Relaxed point defects in BaAl2S4 (Cccm)

Each is one defect in a periodic cell, named by the atoms that it adds and removes. Nearby atoms may have rearranged, and its site needn't be the most stable one. Unless it was free, the lattice is the bulk crystal's, which may come from another functional.

One interstitial H atom (Al16Ba8HS32, charge +1), relaxed in r2SCAN:
57
Lattice="11.8568 0 0 5.9284 -11.0171 0 5.9284 0 -11.064" pbc="T T T"
S 16.391 -1.022 -11.056
Al 14.962 -8.218 -11.013
S 13.421 -6.576 -11.039
Al 8.899 -2.676 -11.035
S 10.443 -1.047 -11.048
S 13.387 -9.919 -10.755
S 10.393 -8.293 -9.366
S 13.349 -2.749 -9.359
S 16.396 -8.182 -9.321
S 7.401 -2.756 -9.345
Ba 8.873 -5.532 -8.29
Ba 14.823 -5.478 -8.258
Ba 11.866 -0.024 -8.296
Ba 5.792 -0.082 -8.164
S 13.297 -8.28 -7.257
S 10.354 -2.789 -7.267
S 19.272 -8.294 -7.227
S 16.275 -2.792 -7.207
S 16.333 -9.974 -5.605
Al 14.784 -8.351 -5.555
Al 11.828 -2.891 -5.563
Al 8.868 -2.716 -5.563
S 10.426 -9.985 -5.476
Al 8.862 -8.381 -5.498
Al 11.839 -8.189 -5.521
Al 17.771 -8.196 -5.539
S 10.27 -6.588 -5.513
S 16.215 -6.578 -5.521
S 7.453 -4.502 -5.543
S 13.395 -4.488 -5.523
Al 5.9 -2.887 -5.498
Al 14.795 -2.686 -5.499
S 7.318 -1.097 -5.51
S 13.225 -1.085 -5.531
S 10.345 -2.824 -3.851
S 7.366 -8.33 -3.799
S 13.332 -8.277 -3.826
S 4.421 -2.77 -3.795
Ba 11.623 -0.073 -2.913
Ba 8.86 -5.515 -2.793
Ba 14.792 -5.495 -2.777
Ba 5.93 -0.029 -2.767
S 10.391 -8.27 -1.7
S 16.33 -8.296 -1.728
S 7.417 -2.747 -1.708
S 13.356 -2.637 -1.694
H 7.712 -10.759 -0.719
S 13.283 -9.985 -0.006
Al 14.835 -8.383 -0.012
Al 11.909 -8.176 -0.007
Al 5.868 -8.086 -0.019
S 13.459 -6.572 -0.026
S 4.383 -4.46 -0.001
S 10.31 -4.439 -0.019
Al 5.939 -2.84 0.001
Al 11.866 -2.823 0.001
Al 8.899 -2.65 -0.004

One interstitial H atom (Al16Ba8HS32, atomic moments summing to 0.5 μB), loosely relaxed in r2SCAN:
57
Lattice="11.8568 0 0 5.9284 -11.0171 0 5.9284 0 -11.064" pbc="T T T"
S 13.294 -9.963 -11.036
S 19.166 -9.977 -11.049
Al 20.739 -8.38 -11.045
Al 14.831 -8.31 -11.027
Al 11.831 -8.174 -11.049
Al 17.778 -8.17 -11.032
S 13.383 -6.559 -11.031
S 19.346 -6.574 -11.032
S 10.294 -4.477 -11.04
S 16.199 -4.469 -11.039
Al 11.846 -2.857 -11.032
Al 17.768 -2.869 -11.036
Al 8.868 -2.697 -11.038
Al 14.8 -2.667 -11.04
S 10.422 -1.08 -11.005
S 16.372 -1.066 -11.036
S 10.363 -8.3 -9.338
S 16.3 -8.249 -9.32
S 7.39 -2.786 -9.328
S 13.327 -2.762 -9.327
Ba 8.891 -5.525 -8.269
Ba 14.802 -5.511 -8.262
Ba 5.914 -0.03 -8.262
Ba 11.846 -0.007 -8.273
S 13.32 -8.282 -7.222
S 19.248 -8.265 -7.222
S 10.347 -2.756 -7.221
S 16.285 -2.77 -7.212
S 10.419 -9.974 -5.522
S 16.364 -9.975 -5.519
Al 8.864 -8.355 -5.51
Al 14.794 -8.373 -5.509
Al 11.841 -8.191 -5.512
Al 17.767 -8.178 -5.514
S 10.286 -6.572 -5.504
S 16.199 -6.574 -5.506
S 7.468 -4.466 -5.514
S 13.387 -4.472 -5.512
Al 5.903 -2.86 -5.5
Al 11.828 -2.858 -5.517
Al 8.872 -2.668 -5.507
Al 14.802 -2.684 -5.508
S 7.304 -1.062 -5.482
S 13.245 -1.071 -5.517
S 7.385 -8.255 -3.806
S 13.314 -8.291 -3.802
S 4.419 -2.783 -3.798
S 10.355 -2.766 -3.805
Ba 8.861 -5.497 -2.752
Ba 11.841 -0.025 -2.758
Ba 14.794 -5.534 -2.744
Ba 5.802 -0.002 -2.725
H 8.341 -10.683 -1.671
S 16.292 -8.283 -1.69
S 10.367 -8.213 -1.674
S 13.315 -2.799 -1.679
S 7.389 -2.741 -1.681
